Relaxed surfaces of Zr4BN3 (Pm-3m)

Miller indices refer to the conventional cell with roughly a = 4.7 Å. A slab's termination, or an adsorbate's site, needn't be the most stable one. Unless it was free, the lattice is the bulk crystal's, which may come from another functional.

A (100) slab with OH added as an adsorbate (B4HN12OZr16), relaxed in RPBE with the first 16 atoms held:
34
Lattice="4.6873 4.6873 0 -4.6873 4.6873 0 0 0 22.031" pbc="T T F"
B -2.344 2.344 6.113
B 2.344 2.344 6.113
N 0 0 6.356
Zr 0 2.344 6.371
Zr -2.344 4.687 6.371
N 0 4.687 6.356
Zr 2.344 4.687 6.371
Zr 0 7.031 6.371
Zr 0 0 8.594
Zr -2.344 2.344 8.594
N 0 2.344 8.594
Zr 2.344 2.344 8.594
N -2.344 4.687 8.594
Zr 0 4.687 8.594
N 2.344 4.687 8.594
N 0 7.031 8.594
Zr 0 2.312 10.926
Zr -2.369 4.687 10.925
Zr 2.369 4.687 10.926
Zr 0 7.06 10.923
N 0 0.001 10.998
B -2.343 2.343 10.986
B 2.343 2.343 10.986
N 0 4.686 10.991
Zr 0 4.689 13.115
Zr -2.344 2.343 13.232
Zr -2.343 7.03 13.232
N 0 2.371 13.288
N -2.31 4.686 13.274
N 2.31 4.686 13.273
N 0 7.004 13.282
Zr 0 9.37 13.46
O -0.001 9.359 15.465
H -0.003 0.616 16.194

A (100) slab with OH added as an adsorbate (B4HN12OZr16), relaxed in RPBE with the first 16 atoms held:
34
Lattice="4.6873 4.6873 0 -4.6873 4.6873 0 0 0 22.031" pbc="T T F"
N 0 2.344 6.212
N -2.344 4.687 6.212
N 2.344 4.687 6.212
N 0 7.031 6.212
Zr -2.344 2.344 6.307
Zr 2.344 2.344 6.307
Zr 0 0 6.423
Zr 0 4.687 6.423
N 0 0 8.594
B -2.344 2.344 8.594
Zr 0 2.344 8.594
B 2.344 2.344 8.594
Zr -2.344 4.687 8.594
N 0 4.687 8.594
Zr 2.344 4.687 8.594
Zr 0 7.031 8.594
Zr 0 0.016 10.894
N 0 2.344 10.94
Zr 2.293 2.344 10.948
Zr 0 4.672 10.895
Zr -2.291 2.344 10.95
N -2.343 4.687 10.993
N 2.344 4.688 10.993
N 0.001 7.031 10.981
Zr -2.346 4.688 13.166
N 0 4.697 13.167
Zr 2.346 4.687 13.166
Zr 0 7.031 13.169
N 0 9.367 13.168
B -2.318 7.031 13.367
B 2.319 7.031 13.376
Zr -0.001 2.346 13.594
O -0.004 2.349 15.586
H -0.714 2.351 16.24
